Relaxed structures: amorphous SiO2/HfO2 with an oxide layer of 75% Ho and 25% Ga

Each slab has the added oxide between SiO2 below and HfO2 above. Learned potentials melted, quenched and relaxed it. DFT then relaxed only its middle, for up to 12 steps.

A slab (Ga2Hf24Ho6O108Si24), relaxed in r2SCAN:
164
Lattice="10.5 0 0 0 10.5 0 0 0 29" pbc="T T F"
O 1.267 0.123 5.212
O 0.49 7.967 5.317
O 6.557 0.323 5.407
O 2.345 2.781 5.384
O 3.813 0.568 5.524
O 9.202 10.196 5.453
O 9.549 5.747 5.705
Si 2.338 1.19 5.842
O 5.148 8.707 5.813
Si 0.176 9.542 5.785
O 1.743 5.409 5.87
O 7.135 4.186 6.03
O 4.388 4.452 6.098
Si 0.481 6.482 6.103
O 7.004 6.656 6.126
Si 5.132 10.328 6.07
Si 2.765 4.144 6.24
Si 7.849 10.387 6.338
Si 8.097 5.47 6.406
Si 6.256 7.944 6.745
Si 5.749 4.013 6.921
O 7.51 8.94 7.009
O 1.971 1.234 7.426
O 0.181 9.492 7.399
O 5.652 2.505 7.475
O 7.8 0.941 7.599
O 5.297 0.058 7.695
O 0.517 6.892 7.677
O 2.685 3.723 7.81
O 8.501 5.274 7.981
O 5.387 7.601 8.075
Si 6.307 1.23 8.247
O 5.978 4.854 8.312
Si 0.326 8.301 8.467
Si 2.272 2.344 8.555
Si 7.377 5.086 9.148
O 0.887 2.445 9.401
O 9.555 8.59 9.45
O 1.616 8.402 9.517
O 3.462 2.068 9.589
Si 5.668 7.305 9.622
O 6.31 1.239 9.85
O 7.032 6.468 9.915
O 7.816 3.942 10.17
O 4.361 6.526 10.169
O 5.911 8.711 10.377
O 10.376 0.367 10.765
Si 0.451 1.892 10.874
Si 9.707 9.379 10.879
Si 3.298 2.649 11.1
O 3.285 4.272 11.123
Si 1.759 8.289 11.155
Si 6.084 1.399 11.45
Si 3.552 5.844 11.37
O 9.824 2.839 11.494
O 8.243 9.451 11.548
O 2.17 6.711 11.609
O 1.913 1.998 11.687
Si 8.32 3.469 11.681
O 0.238 8.468 11.743
Si 6.7 9.049 11.741
O 4.619 2.025 11.798
O 7.318 2.203 12.041
O 2.743 9.239 11.972
O 5.936 10.437 12.243
O 6.556 7.793 12.742
O 8.22 4.591 12.77
O 4.371 6.062 12.755
Si 5.408 7.027 13.614
Ho 3.693 10.448 13.564
O 2.163 4.004 14.051
O 4.42 8.258 14.081
Ho 2.264 7.13 14.182
O 1.569 1.287 14.44
O 4.055 1.972 14.351
Si 2.607 2.558 14.658
O 5.928 6.133 14.813
O 1.045 8.725 14.833
Ho 8.005 4.71 14.944
O 0.482 6.246 14.968
O 6.399 3.31 15.289
O 9.801 3.529 15.274
O 3.159 10.027 15.638
Hf 0.856 4.443 15.685
Hf 1.225 10.474 15.918
O 3.222 6.492 16.047
O 8.45 6.724 15.962
O 6.11 10.443 15.957
Ga 6.024 1.755 16.142
Ho 4.688 4.584 16.119
Hf 10.131 7.808 16.141
O 2.491 3.059 16.241
O 9.717 9.834 16.206
Ho 4.78 8.714 16.276
O 8.195 4.485 17.267
O 4.911 2.632 17.374
O 1.266 1.135 17.639
O 0.888 5.168 17.585
O 1.11 8.052 17.608
Ho 7.892 9.886 17.579
O 5.845 5.441 17.682
O 6.463 8.166 17.688
O 7.214 1.503 17.806
Hf 7.748 6.349 17.957
O 9.097 8.002 18.038
O 3.405 4.647 18.114
Hf 2.656 6.595 18.136
O 3.806 8.321 18.123
Hf 2.974 2.454 18.254
Ga 7.948 3.105 18.368
O 3.876 0.7 18.659
O 9.583 2.877 19.14
O 9.397 10.227 19.194
Hf 5.536 1.417 19.339
Hf 0.241 1.154 19.395
Hf 0.123 4.704 19.386
Hf 5.044 4.78 19.443
O 9.112 5.857 19.39
Hf 5.344 8.127 19.425
Hf 0.103 8.411 19.379
O 6.381 10.005 19.732
O 1.522 2.934 19.766
O 6.734 3.239 19.783
O 4.018 6.505 19.756
O 1.296 6.571 19.806
O 6.626 6.566 19.844
O 4.208 2.955 19.855
O 1.35 9.946 19.897
O 0.27 1.274 21.503
O 5.517 1.28 21.509
O 0.262 4.778 21.507
O 5.514 4.774 21.494
O 0.264 8.268 21.509
O 5.517 8.269 21.502
O 2.794 1.272 21.702
O 8.043 1.276 21.697
O 2.788 4.774 21.695
O 8.041 4.776 21.706
O 2.792 8.272 21.697
O 8.042 8.277 21.71
Hf 1.678 3.023 21.986
Hf 6.927 3.026 21.987
Hf 1.673 6.523 21.991
Hf 6.929 6.525 21.987
Hf 1.679 10.022 21.988
Hf 6.93 10.026 21.993
Hf 4.263 1.273 23.091
Hf 9.514 1.276 23.086
Hf 4.264 4.773 23.079
Hf 9.512 4.775 23.094
Hf 4.263 8.271 23.084
Hf 9.515 8.274 23.096
O 0.307 3.027 23.459
O 3.116 3.025 23.512
O 5.557 3.03 23.459
O 8.365 3.024 23.516
O 0.306 6.526 23.469
O 3.116 6.523 23.511
O 5.556 6.52 23.455
O 8.364 6.526 23.521
O 0.307 10.025 23.459
O 3.116 10.021 23.515
O 5.556 10.023 23.46
O 8.367 10.032 23.521

A slab (Ga2Hf24Ho6O108Si24), relaxed in r2SCAN:
164
Lattice="10.5 0 0 0 10.5 0 0 0 29" pbc="T T F"
O 7.506 3.908 5.054
O 5.923 6.235 5.244
O 10.264 2.8 5.331
Si 8.931 3.667 5.84
Si 6.281 4.722 5.815
O 4.933 3.802 5.887
O 3.517 6.931 5.873
O 5.306 8.948 5.886
O 1.143 0.468 5.961
O 2.437 2.69 5.968
O 9.44 5.187 6.15
Si 5.055 7.336 6.109
O 4.754 1.205 6.179
Si 0.943 2.064 6.247
O 1.452 8.335 6.367
Si 3.985 2.627 6.516
O 1.377 5.684 6.692
Si 4.836 10.209 6.844
Si 2.263 7.018 6.876
Si 1.723 9.815 6.946
O 8.547 2.899 7.223
O 6.855 5.044 7.304
O 3.308 9.922 7.271
Si 10.419 5.594 7.371
O 5.298 7.05 7.696
O 0.447 2.175 7.816
O 3.798 2.827 8.121
O 10.167 6.987 8.148
O 5.816 10.239 8.15
Si 6.586 6.3 8.289
Si 9.658 3 8.401
O 7.691 7.498 8.354
O 1.031 9.946 8.368
O 2.628 7.058 8.456
O 10.247 4.505 8.553
Si 9.065 7.52 9.197
Si 5.957 0.352 9.636
O 7.451 0.902 9.659
Si 3.663 2.34 9.652
O 2.593 1.122 9.783
O 6.543 5.672 9.802
O 9.357 8.989 9.771
Si 1.728 10.26 9.805
O 9.346 2.477 9.9
O 5.056 1.632 10.024
Si 2.879 7.352 9.987
O 2.443 8.881 10.297
O 4.429 7.363 10.419
O 8.87 6.542 10.471
O 3.373 3.65 10.577
O 5.714 9.663 10.683
Si 8.348 1.566 10.808
O 2.144 6.11 10.775
O 0.647 10.489 10.959
Si 7.433 6.141 11.115
Si 9.817 9.61 11.199
Si 5.298 8.312 11.409
Si 2.772 4.801 11.572
O 8.842 0.291 11.703
O 6.6 7.416 11.787
O 7.627 2.453 11.925
O 9.954 8.407 12.238
O 7.639 5.207 12.376
O 1.664 4.05 12.49
O 3.838 5.576 12.55
O 4.455 8.601 12.781
O 5.587 1.019 12.945
Si 6.74 2.07 13.245
Ga 3.25 7.255 13.338
O 1.753 8.186 13.431
Si 0.167 8.07 13.668
Si 1.437 3.14 13.843
O 6.265 3.55 13.795
O 2.305 1.754 13.948
Ho 5.789 5.695 13.945
Ho 4.032 0.222 14.138
O 10.353 2.966 14.123
Ho 8.897 4.773 14.168
O 10.179 6.64 14.301
O 7.589 1.653 14.605
O 10.096 9.183 14.703
O 7.505 6.468 14.874
O 3.942 6.739 14.908
O 2.06 4.024 15.135
Ho 9.502 0.7 15.433
O 4.675 1.849 15.463
O 5.101 4.653 15.783
Hf 6.24 2.97 15.863
Ho 8.818 7.703 15.933
O 8.022 4.04 16.07
Hf 3.25 5.315 16.16
Ho 2.693 2.055 16.267
O 3.82 10.112 16.255
O 0.962 0.681 16.361
O 8.16 9.728 16.421
O 2.805 6.479 17.649
O 3.361 3.809 17.676
O 9.088 6.408 17.684
O 6.209 3.162 17.885
O 9.54 1.037 18.03
O 6.206 0.426 18.141
O 9.853 3.754 18.123
Hf 8.104 4.564 18.076
O 2.755 1.158 18.219
O 6.176 5.739 18.16
Hf 4.249 10.11 18.187
Hf 0.931 10.42 18.234
O 10.049 8.932 18.443
Hf 8.098 10.11 18.385
Ga 4.851 4.514 18.619
O 2.393 9.119 18.781
O 4.804 8.339 18.977
Hf 2.796 7.255 19.425
O 7.725 8.403 19.363
Hf 9.596 7.212 19.465
Hf 6.262 1.947 19.63
Hf 9.849 2.456 19.609
Hf 6.222 7.095 19.621
O 7.919 3.252 19.724
Hf 2.784 2.453 19.771
O 0.949 6.555 19.908
O 0.875 0.832 20.024
O 4.641 3.302 19.987
O 1.129 3.401 19.953
O 8.04 5.94 20.048
O 4.382 5.973 20.033
O 4.475 0.73 20.068
O 7.927 0.717 20.121
O 2.716 1.927 21.728
O 6.217 1.931 21.728
O 9.717 1.926 21.73
O 2.715 7.175 21.712
O 6.213 7.179 21.712
O 9.719 7.175 21.715
O 2.716 4.645 21.913
O 6.218 4.65 21.915
O 9.72 4.645 21.911
O 2.715 9.9 21.92
O 6.218 9.904 21.923
O 9.716 9.9 21.919
Hf 0.966 0.514 22.211
Hf 4.466 0.514 22.21
Hf 7.968 0.515 22.213
Hf 0.968 5.762 22.194
Hf 4.466 5.761 22.194
Hf 7.97 5.761 22.192
Hf 2.717 3.177 23.311
Hf 6.218 3.179 23.31
Hf 9.719 3.179 23.31
Hf 2.715 8.421 23.301
Hf 6.216 8.422 23.301
Hf 9.716 8.423 23.303
O 0.97 1.88 23.687
O 4.468 1.88 23.686
O 7.968 1.882 23.687
O 0.967 4.324 23.729
O 4.466 4.322 23.727
O 7.97 4.324 23.725
O 0.97 7.126 23.671
O 4.465 7.124 23.669
O 7.965 7.127 23.665
O 0.964 9.567 23.733
O 4.465 9.566 23.731
O 7.967 9.568 23.734

A slab (Ga2Hf24Ho6O108Si24), relaxed in r2SCAN:
164
Lattice="10.5 0 0 0 10.5 0 0 0 29" pbc="T T F"
O 0.204 5.249 5.168
O 2.096 7.242 5.302
O 9.776 2.42 5.423
O 10 7.893 5.524
O 7.37 8.236 5.507
O 7.091 1.838 5.569
O 4.869 7.239 5.638
O 8.949 10.359 5.633
Si 0.604 6.722 5.789
Si 10.411 3.842 6.005
Si 8.625 1.405 6.055
Si 3.409 7.758 6.146
Si 8.78 8.806 6.105
O 4.255 3.054 6.173
O 3.461 9.398 6.171
Si 6.324 7.329 6.359
Si 5.748 2.313 6.456
O 7.015 5.874 6.548
O 1.421 3.504 6.588
O 9.135 4.276 6.918
O 5.224 0.851 6.978
Si 2.862 2.906 7.095
Si 3.783 0.12 7.202
O 2.651 1.291 7.164
O 6.499 3.457 7.328
Si 7.624 4.631 7.372
O 0.657 6.54 7.406
O 3.221 7.095 7.625
O 8.755 1.414 7.698
O 6.136 8.044 7.823
O 8.639 8.682 7.754
Si 1.826 6.92 8.448
O 3.176 3.6 8.553
Si 7.291 8.768 8.713
O 3.758 9.966 8.663
O 7.843 4.937 8.936
O 7.026 10.352 8.961
Si 8.354 0.772 9.129
O 1.609 8.346 9.184
O 2.103 5.807 9.546
Si 2.664 9.462 9.732
Si 3.037 4.525 9.881
O 7.931 2.034 10.021
O 7.403 7.951 10.047
O 9.362 10.368 10.007
O 1.738 0.222 10.12
O 10.004 4.541 10.338
Si 8.403 4.832 10.462
O 4.411 4.737 10.63
O 3.548 8.886 10.952
O 2.075 3.869 11.056
O 0.291 2.113 11.329
Si 0.493 3.715 11.374
Si 1.259 0.809 11.537
O 8.028 6.141 11.541
Si 7.468 2.144 11.566
Si 7.248 7.681 11.603
O 5.915 2.129 11.746
O 8 3.75 11.693
Ga 9.178 10.127 11.808
O 5.69 7.791 12.084
O 2.686 1.191 12.244
Si 4.114 8.302 12.341
O 0.406 10.249 12.421
Ho 4.681 3.664 12.469
O 8.203 8.672 12.454
O 8.234 1.093 12.596
O 0.176 4.372 12.822
O 3.096 7.22 12.942
O 4.089 9.617 13.416
O 6.23 4.906 13.494
Si 3.46 0.687 13.576
Ho 8.617 5.07 13.571
Ho 1.597 5.898 13.718
O 4.479 1.853 13.999
O 3.07 4.282 13.956
O 10.119 6.365 14.437
O 2.338 0.613 14.743
O 5.365 7.173 14.816
Si 6.034 5.7 14.901
Ho 8.127 0.21 15.182
O 10.142 9.404 15.334
Ga 1.345 9.787 15.326
O 5.843 10.391 15.302
O 7.582 5.855 15.393
Si 3.384 4.376 15.536
O 4.954 4.783 15.747
Hf 4.867 8.793 15.74
O 7.455 2.101 15.95
O 2.336 5.578 15.973
Ho 5.196 1.813 16.1
Ho 9.207 7.386 16.113
O 2.772 8.866 16.188
O 7.68 8.879 16.187
O 3.177 3.007 16.379
O 8.814 0.453 17.619
O 0.569 7.499 17.639
O 5.477 8.334 17.591
O 3.667 0.586 17.685
O 5.797 3.274 17.715
O 1.148 0.531 17.843
O 0.888 3.879 17.825
O 6.3 0.571 17.958
Hf 7.619 2.361 18.009
Hf 1.844 5.782 17.964
Hf 2.322 2.31 18.155
O 8.576 4.14 18.195
Hf 2.394 9.341 18.22
Hf 7.495 9.335 18.16
O 8.44 7.407 18.266
O 3.075 7.292 18.578
O 3.272 4.583 18.651
Hf 10.123 0.512 19.289
Hf 4.92 0.607 19.409
Hf 10.084 3.839 19.375
Hf 5.011 3.954 19.385
Hf 4.885 7.638 19.413
Hf 10.024 7.675 19.403
O 8.976 2.11 19.606
O 3.712 2.26 19.597
O 0.554 5.785 19.732
O 3.713 9.438 19.687
O 8.938 9.414 19.672
O 0.988 2.239 19.833
O 5.792 5.83 19.794
O 0.964 9.225 19.769
O 6.279 2.276 19.939
O 6.229 9.215 19.885
O 4.994 0.523 21.532
O 10.245 0.524 21.531
O 4.994 4.023 21.533
O 10.245 4.022 21.528
O 4.995 7.522 21.529
O 10.244 7.529 21.53
O 2.273 0.527 21.725
O 7.523 0.521 21.73
O 2.273 4.026 21.727
O 7.521 4.02 21.727
O 2.272 7.528 21.722
O 7.522 7.524 21.728
Hf 1.159 2.276 22.013
Hf 6.407 2.27 22.017
Hf 1.159 5.778 22.01
Hf 6.408 5.772 22.015
Hf 1.156 9.277 22.011
Hf 6.408 9.273 22.016
Hf 3.742 0.524 23.116
Hf 8.996 0.522 23.118
Hf 3.744 4.025 23.118
Hf 8.995 4.021 23.114
Hf 3.742 7.526 23.113
Hf 8.995 7.525 23.116
O 2.597 2.277 23.542
O 5.039 2.273 23.49
O 7.848 2.273 23.544
O 10.29 2.276 23.486
O 2.598 5.778 23.537
O 5.041 5.777 23.489
O 7.85 5.772 23.539
O 10.291 5.777 23.483
O 2.592 9.277 23.541
O 5.033 9.273 23.484
O 7.843 9.273 23.549
O 10.286 9.277 23.486

A slab (Ga2Hf24Ho6O108Si24), relaxed in r2SCAN:
164
Lattice="10.5 0 0 0 10.5 0 0 0 29" pbc="T T F"
O 7.592 0.254 5.28
O 5.003 0.852 5.27
O 8.409 8.034 5.285
O 10.147 10.115 5.506
O 2.281 0.068 5.556
O 4.732 4.597 5.72
O 7.334 5.437 5.657
O 6.743 2.852 5.826
Si 8.635 9.6 5.808
Si 6.46 1.243 5.94
O 3.147 2.494 6.023
O 2.041 4.934 5.994
Si 3.574 0.929 6.069
O 9.927 5.965 6.09
Si 8.407 6.592 6.116
Si 6.264 4.363 6.275
Si 3.355 4.049 6.408
Si 0.918 10.482 6.455
Si 0.693 5.272 6.861
O 0.814 1.424 7.177
O 8.428 9.501 7.417
O 3.861 0.274 7.544
O 6.341 0.931 7.533
O 0.218 3.897 7.526
O 7.872 6.981 7.608
O 5.873 8.886 7.724
O 0.94 9.397 7.659
O 6.105 4.55 7.907
O 3.555 4.084 8.034
O 1.153 6.205 8.089
Si 7.405 8.448 8.112
Si 5.293 10.36 8.185
Si 0.314 2.493 8.267
O 9.287 2.164 8.66
Si 4.897 4.13 8.948
Si 0.554 9.435 9.233
O 9.755 10.298 9.548
O 1.252 2.597 9.595
Si 1.022 6.591 9.629
O 5.394 2.808 9.722
O 0.197 7.953 9.738
O 7.473 8.509 9.71
O 4.993 10.328 9.76
Si 9.006 1.17 9.935
O 7.386 1.115 10.063
O 4.781 5.239 10.122
O 1.849 9.942 10.081
O 2.536 6.805 10.152
O 5.004 7.704 10.423
O 0.202 5.532 10.541
Si 3.985 6.505 10.735
Si 6.408 2.152 10.818
Si 6.539 8.001 10.921
Si 1.779 2.843 11.12
O 3.065 3.73 11.298
O 9.54 1.59 11.359
Si 5.062 10.271 11.369
O 7.233 6.738 11.566
Si 2.114 10.33 11.618
O 5.403 1.286 11.799
O 2.064 1.416 11.82
O 7.031 3.195 11.873
O 6.245 9.284 11.903
O 0.621 3.545 12.125
Si 0.189 5.125 12.104
O 3.638 9.843 12.067
O 3.838 6.282 12.357
O 1.03 9.662 12.599
Ho 4.781 3.977 12.693
O 9.24 5.011 12.853
O 1.171 6.096 12.919
Ho 9.064 2.672 13.04
Ga 7.673 6.007 13.123
Si 2.673 6.134 13.559
O 6.229 5.158 13.904
Si 0.691 10.237 14.1
O 9.975 0.806 14.192
O 4.687 2.489 14.174
O 3.059 4.7 14.177
O 2.69 7.523 14.427
O 7.75 7.113 14.565
O 2.067 0.407 14.676
O 6.153 10.226 14.777
O 7.969 2.251 14.903
O 0.125 8.952 14.965
Ho 3.971 9.547 15.029
Hf 6.115 1.636 15.276
Ho 2.701 2.629 15.257
Ho 8.069 9.102 15.29
O 0.439 3.162 15.481
Hf 6.203 6.086 15.75
Ga 1.395 7.878 15.789
O 4.972 7.754 15.994
O 4.125 0.961 16.121
Hf 9.746 1.712 16.257
O 5.103 4.484 16.288
O 0.779 6.461 16.621
O 8.846 0.01 16.726
Ho 9.829 4.879 16.652
O 7.74 5.486 16.822
O 2.514 8.969 16.871
O 7.669 8.253 17.188
O 6.398 1.53 17.281
O 8.809 2.937 17.43
O 3.078 2.904 17.463
O 3.049 6.173 17.656
O 0.747 1.231 17.785
Hf 4.238 7.852 17.898
Hf 4.501 1.241 18.024
Hf 4.335 4.628 18.091
O 0.628 4.248 18.252
O 5.583 6.331 18.306
O 4.636 9.769 18.312
Hf 8.544 9.616 18.517
O 9.762 6.271 18.563
O 10.451 9.133 18.611
Hf 7.77 6.34 18.717
Hf 1.283 6.114 18.801
Hf 1.722 9.783 18.763
Hf 1.611 2.719 18.92
Hf 7.341 2.661 18.85
O 5.305 3.025 18.89
O 8.116 0.917 19.443
O 2.818 0.995 19.401
O 2.574 8.004 19.357
O 2.738 4.479 19.516
O 7.882 4.471 19.49
O 7.954 8.073 19.616
O 1.482 2.727 21.116
O 6.731 2.73 21.127
O 1.479 6.231 21.12
O 6.727 6.233 21.132
O 1.478 9.722 21.116
O 6.725 9.726 21.128
O 4.011 2.726 21.317
O 9.258 2.728 21.321
O 4.01 6.226 21.314
O 9.256 6.228 21.32
O 4.007 9.724 21.322
O 9.254 9.723 21.325
Hf 2.897 0.975 21.599
Hf 8.146 0.976 21.61
Hf 2.896 4.476 21.598
Hf 8.143 4.477 21.613
Hf 2.893 7.974 21.601
Hf 8.14 7.976 21.615
Hf 0.236 2.724 22.704
Hf 5.481 2.725 22.71
Hf 0.23 6.225 22.706
Hf 5.475 6.225 22.713
Hf 0.234 9.722 22.705
Hf 5.479 9.724 22.713
O 1.529 0.972 23.069
O 4.334 0.977 23.133
O 6.776 0.977 23.081
O 9.589 0.976 23.133
O 1.529 4.471 23.073
O 4.332 4.478 23.13
O 6.775 4.473 23.088
O 9.588 4.478 23.135
O 1.529 7.978 23.079
O 4.332 7.972 23.133
O 6.775 7.98 23.093
O 9.586 7.973 23.137

A slab (Ga2Hf24Ho6O108Si24), relaxed in r2SCAN:
164
Lattice="10.5 0 0 0 10.5 0 0 0 29" pbc="T T F"
O 1.678 7.81 5.2
O 2.26 10.498 5.433
O 1.025 2.388 5.643
O 1.518 5.007 5.698
O 9.948 6.637 5.665
O 4.038 8.484 5.852
O 7.526 5.428 5.971
Si 1.042 6.544 5.982
Si 2.509 8.99 5.958
Si 2.102 1.363 6.308
O 3.497 2.172 6.298
O 5.216 6.1 6.333
O 5.747 3.474 6.373
Si 0.705 3.779 6.418
O 9.637 4.157 6.391
O 5.687 0.768 6.458
Si 9.001 5.64 6.52
Si 6.244 4.941 6.819
Si 4.978 2.168 6.913
Si 4.938 7.596 6.861
O 6.199 8.6 7.133
O 2.074 9.091 7.511
O 1.365 6.654 7.581
Si 6.011 10.142 7.599
O 1.629 1.094 7.857
O 0.963 3.523 8.02
O 8.922 6.267 8.012
O 4.189 7.248 8.229
O 7.383 0.137 8.267
O 9.574 1.588 8.316
O 6.573 4.87 8.426
Si 1.471 7.997 8.506
O 4.911 2.234 8.556
O 4.709 10.22 8.625
Si 0.591 2.062 8.66
O 10.448 8.305 8.933
Si 8.236 1.189 9.135
Si 9.628 6.91 9.312
O 7.499 2.614 9.358
Si 4.606 1.004 9.559
Si 3.76 6.927 9.726
Si 6.866 4.023 9.798
O 3.484 5.386 9.84
O 2.334 7.793 9.865
O 0.179 6.088 10.19
O 0.725 2.054 10.263
O 3.256 0.804 10.401
O 8.541 0.481 10.55
O 8.544 7.371 10.493
O 5.821 0.99 10.632
O 8.016 4.831 10.616
O 5.691 3.936 10.898
O 4.648 7.562 10.913
Ho 1.872 5.142 11.175
Si 8.089 6.133 11.543
Si 0.627 2.182 11.909
O 3.594 2.845 11.86
O 6.328 9.191 11.889
Si 5.924 0.227 12.036
Si 3.253 1.287 11.958
Ho 10.361 7.892 12.125
Si 8.749 0.509 12.156
O 6.697 6.584 12.246
Si 5.591 7.777 12.195
O 0.987 3.652 12.289
Si 4.802 3.875 12.269
O 1.747 1.089 12.495
O 9.673 1.785 12.497
O 3.946 5.213 12.598
O 9.248 6.091 12.633
O 9.393 9.66 12.631
O 4.473 0.496 12.757
O 1.523 6.603 12.796
O 7.221 0.845 12.859
O 5.55 3.326 13.569
O 4.881 7.964 13.642
Ga 0.302 5.787 14.093
Ho 3.361 6.401 14.228
O 10.281 4.119 14.501
O 10.125 7.566 14.471
Ho 6.438 1.846 14.909
O 7.49 3.731 15.284
O 7.902 8.885 15.324
O 1.648 5.91 15.382
Ga 6.579 5.208 15.552
Si 8.963 7.715 15.574
O 5.09 0.27 15.713
O 5.046 6.125 15.676
O 8.086 6.301 15.721
Ho 5.854 8.707 15.705
O 8.478 1.422 15.772
Hf 9.364 3.309 15.892
O 9.617 7.603 17.127
O 6.346 2.064 17.328
O 0.029 2.378 17.314
O 9.722 4.784 17.415
O 3.239 7.41 17.365
O 3 2.052 17.521
O 6.529 4.855 17.549
Ho 1.377 6.063 17.487
O 6.446 7.394 17.55
O 3.168 4.789 17.633
O 6.557 9.97 17.58
O 2.91 10.065 17.585
O 10.035 10.286 17.641
Hf 8.172 0.749 17.667
Hf 4.665 0.814 17.72
Hf 4.711 6.117 17.922
Hf 1.329 0.899 17.992
Hf 8.187 6.148 17.96
O 8.334 2.327 18.933
Hf 6.487 3.378 19.029
O 1.158 7.645 18.996
Hf 2.979 8.659 19.028
Hf 9.997 8.799 19.048
Hf 3.054 3.422 19.087
Hf 10.122 3.499 19.096
Hf 6.484 8.702 19.163
O 4.792 2.278 19.29
O 1.205 4.798 19.445
O 4.729 7.526 19.418
O 8.309 7.562 19.361
O 4.766 10.071 19.449
O 1.287 2.252 19.478
O 4.845 4.796 19.55
O 8.262 4.81 19.546
O 8.227 10.092 19.523
O 1.249 10.079 19.573
O 3.012 3.667 21.205
O 6.514 3.667 21.206
O 10.014 3.669 21.208
O 3.013 8.917 21.194
O 6.511 8.92 21.195
O 10.014 8.923 21.193
O 3.012 0.944 21.389
O 6.513 0.944 21.392
O 10.013 0.948 21.39
O 3.013 6.191 21.4
O 6.514 6.192 21.398
O 10.014 6.194 21.388
Hf 1.262 5.077 21.689
Hf 4.763 5.077 21.69
Hf 8.264 5.076 21.69
Hf 1.262 10.329 21.676
Hf 4.762 10.328 21.674
Hf 8.263 10.331 21.675
Hf 3.013 2.41 22.785
Hf 6.513 2.409 22.787
Hf 10.013 2.41 22.788
Hf 3.013 7.666 22.781
Hf 6.514 7.666 22.781
Hf 10.014 7.664 22.775
O 1.262 8.956 23.147
O 4.761 8.957 23.148
O 8.26 8.956 23.144
O 1.263 1.26 23.207
O 4.761 1.261 23.205
O 8.263 1.261 23.209
O 1.264 3.703 23.161
O 4.762 3.703 23.159
O 8.262 3.703 23.163
O 1.258 6.516 23.21
O 4.764 6.516 23.213
O 8.267 6.517 23.21

A slab (Ga2Hf24Ho6O108Si24), relaxed in r2SCAN:
164
Lattice="10.5 0 0 0 10.5 0 0 0 29" pbc="T T F"
O 0.426 2.668 5.145
O 5.72 2.302 5.21
O 3.056 2.138 5.267
O 8.345 2.953 5.297
O 6.562 4.777 5.776
Si 6.883 3.196 5.905
Si 9.728 3.36 6.005
Si 4.426 1.811 6.058
Si 1.737 2.535 6.101
O 10.031 4.957 6.13
O 4.343 6.039 6.1
O 3.531 8.483 6.178
O 1.696 6.511 6.279
O 4.562 0.267 6.434
Si 3.181 6.99 6.68
Si 5.746 5.693 6.824
O 1.871 3.975 6.869
Si 0.891 5.282 6.971
O 1.403 1.349 7.177
O 6.633 6.939 7.312
Si 4.098 9.515 7.301
O 4.299 2.592 7.481
O 6.863 2.815 7.5
O 9.836 2.84 7.56
O 9.449 0.381 8.035
Si 0.095 1.511 8.132
O 5.412 4.876 8.186
O 10.271 8.16 8.211
O 5.341 8.984 8.19
Si 5.512 3.273 8.3
O 3.284 7.019 8.315
O 7.892 8.933 8.362
O 0.522 5.616 8.509
Si 6.588 8.017 8.517
O 2.936 9.624 8.453
Si 9.344 9.402 8.694
Si 0.116 6.98 9.31
Si 2.835 8.207 9.352
O 0.731 1.699 9.635
O 5.427 3.013 9.87
O 6.713 7.272 9.954
O 1.434 7.683 10.008
O 9.305 6.631 10.246
O 9.613 9.551 10.271
O 7.386 4.745 10.476
O 3.882 8.492 10.565
Si 7.763 6.301 10.745
O 2.852 0.378 10.78
O 5.591 0.137 10.997
Si 1.531 1.294 10.996
Si 6.281 3.704 11.085
Si 4.118 9.939 11.263
O 7.05 2.405 11.641
Si 9.611 10.096 11.772
O 0.359 0.625 11.935
Si 6.682 0.885 12.02
O 2.061 2.439 12.013
O 8.201 0.282 12.092
O 5.32 4.385 12.167
O 1.098 5.685 12.306
O 7.532 6.455 12.357
O 10.01 8.858 12.737
O 6.789 8.849 12.923
O 3.905 9.811 12.865
Ho 0.475 3.671 13.027
O 5.856 0.944 13.427
Si 1.885 6.096 13.618
Si 7.3 7.484 13.591
Ho 3.24 1.405 13.758
O 9.094 3.519 13.765
Ga 4.76 4.854 13.794
O 3.503 6.228 13.752
Si 10.112 8.216 14.207
Hf 5.521 9.63 14.295
O 1.099 7.432 14.435
O 8.729 7.397 14.412
O 3.958 3.262 14.577
O 1.526 4.8 14.578
O 1.348 1.829 14.828
O 6.101 7.417 14.774
O 6.091 4.759 15.245
O 10.189 9.349 15.368
O 3.897 10.395 15.363
Ho 8.124 3.503 15.539
O 7.021 10.136 15.526
O 9.429 1.569 16.054
Ga 8.761 10.292 16.122
Si 0.57 1.733 16.241
Hf 4.891 3.412 16.329
Ho 2.187 9.179 16.268
O 6.24 2.001 16.369
O 9.608 5.077 16.392
Ho 1.218 5.107 16.628
Hf 5.609 6.842 16.79
O 3.62 7.83 17.036
O 1.045 0.431 17.108
O 4.271 5.281 17.093
O 0.88 3.036 17.223
Hf 6.024 0.198 17.442
O 5.898 8.676 17.518
O 7.53 6.769 17.62
O 8.102 9.99 17.842
O 7.726 3.756 17.874
O 3.957 3.057 18.034
O 0.818 8.486 17.963
Hf 8.899 5.401 18.241
O 4.136 10.396 18.261
O 0.537 5.394 18.641
O 5.312 6.69 18.963
O 6.287 1.342 19.093
Hf 4.157 8.395 19.089
Hf 7.722 8.372 19.118
Hf 0.555 10.42 19.085
O 9.677 1.627 19.182
Hf 4.166 5.012 19.179
Hf 7.818 2.543 19.447
Hf 0.694 3.155 19.392
O 2.785 6.688 19.434
O 1.797 1.457 19.512
O 9.236 6.97 19.495
Ho 3.996 1.646 19.604
Hf 0.858 7.299 19.554
O 5.783 4.043 19.936
O 9.312 4.062 19.914
O 5.978 9.174 19.935
O 2.205 9.271 19.907
O 9.494 9.414 19.928
O 2.46 4.031 19.954
O 0.636 2.797 21.544
O 4.138 2.797 21.541
O 7.646 2.795 21.544
O 0.635 8.048 21.533
O 4.137 8.049 21.534
O 7.641 8.044 21.536
O 0.635 0.075 21.728
O 4.14 0.075 21.73
O 7.639 0.072 21.725
O 0.634 5.322 21.736
O 4.135 5.321 21.737
O 7.638 5.321 21.736
Hf 2.383 4.208 22.026
Hf 5.886 4.209 22.028
Hf 9.386 4.204 22.031
Hf 2.385 9.461 22.014
Hf 5.888 9.458 22.017
Hf 9.387 9.455 22.014
Hf 0.635 1.54 23.123
Hf 4.138 1.544 23.123
Hf 7.639 1.537 23.123
Hf 0.634 6.796 23.12
Hf 4.134 6.797 23.12
Hf 7.637 6.794 23.122
O 2.386 0.393 23.542
O 5.891 0.393 23.546
O 9.385 0.388 23.544
O 2.388 2.834 23.498
O 5.886 2.835 23.497
O 9.387 2.832 23.506
O 5.886 5.649 23.55
O 2.383 8.088 23.486
O 5.882 8.089 23.492
O 9.386 8.087 23.492
O 2.383 5.647 23.55
O 9.384 5.645 23.553
